Relaxed structures: Imm2 Cu2GeTe3(010) on P42/mnm GeO2(100)

1 cell of Cu2GeTe3(010) on 2 of GeO2(100), with [100] along [010]; the film is strained by +2.8% and −2.3% in the plane and +0.2% along its normal. The learned potential PET-MAD placed the film on the substrate, for up to three pairs of terminations. DFT then relaxed up to 6 Å on each side of the interface, with the rest of the substrate held and the rest of the film rigid, and the same atoms of each slab alone.

The interface (4 Cu, 18 Ge, 32 O and 6 Te atoms), relaxed in r2SCAN+rVV10:
60
Lattice="0 4.3996 0 -5.7505 0 0 0 0 43.2" pbc="T T F"
O -2.876 1.603 6.528
O -0.001 1.603 6.528
Ge -4.314 2.125 7.5
Ge -1.438 2.125 7.5
O -2.875 3.203 8.271
O 0 3.203 8.271
O -4.313 0.923 8.885
O -1.438 0.923 8.885
Ge -2.875 0.002 9.699
Ge 0 0.002 9.699
O -4.312 3.545 10.543
O -1.437 3.545 10.543
O -2.875 1.345 11.051
O 0 1.345 11.051
Ge -4.313 2.2 11.902
Ge -1.438 2.2 11.902
O -2.875 3.055 12.757
O 0 3.055 12.757
O -4.313 0.856 13.246
O -1.438 0.856 13.246
Ge -2.875 0 14.101
Ge 0 0 14.101
O -4.313 3.544 14.957
O -1.438 3.544 14.957
O -2.875 1.344 15.446
O 0 1.344 15.446
Ge -4.313 2.2 16.301
Ge -1.438 2.2 16.301
O -2.875 3.055 17.157
O 0 3.055 17.157
O -4.313 0.856 17.645
O -1.438 0.856 17.645
Ge -2.875 0 18.501
Ge 0 0 18.501
O -4.311 3.543 19.353
O -1.441 3.541 19.351
O -2.875 1.34 19.871
O -0.002 1.337 19.868
Ge -4.309 2.211 20.705
Ge -1.443 2.204 20.707
O -2.871 3.128 21.541
O -0.007 3.121 21.504
O -4.318 1.006 22.133
O -1.436 0.998 22.157
Ge -5.741 4.33 22.865
Ge -2.893 4.349 22.938
O -4.349 3.738 23.84
O -1.406 3.757 23.875
Te -2.763 1.581 25.909
Cu -1.562 3.776 26.035
Te -0.011 3.764 27.973
Ge -4.161 1.558 28.068
Cu -1.389 3.781 30.127
Te -2.684 1.579 30.22
Te -5.563 3.784 32.147
Cu -4.267 1.583 32.212
Te -2.804 1.585 34.304
Ge -1.227 3.785 34.343
Cu -4.7 1.581 35.939
Te -5.741 3.783 36.596

The strained slab of Imm2 Cu2GeTe3(010) alone (4 Cu, 2 Ge and 6 Te atoms), relaxed in r2SCAN+rVV10:
12
Lattice="0 4.3996 0 -5.7505 0 0 0 0 24" pbc="T T F"
Te -2.891 1.608 6.583
Cu -1.851 3.808 7.206
Ge -4.139 1.608 8.835
Te -0.002 3.808 8.871
Te -2.721 1.608 11.037
Cu -1.436 3.808 10.979
Cu -4.304 1.607 13.048
Te -5.599 3.808 12.983
Te -2.84 1.609 15.14
Ge -1.263 3.809 15.179
Cu -4.736 1.605 16.775
Te -0.026 3.807 17.432
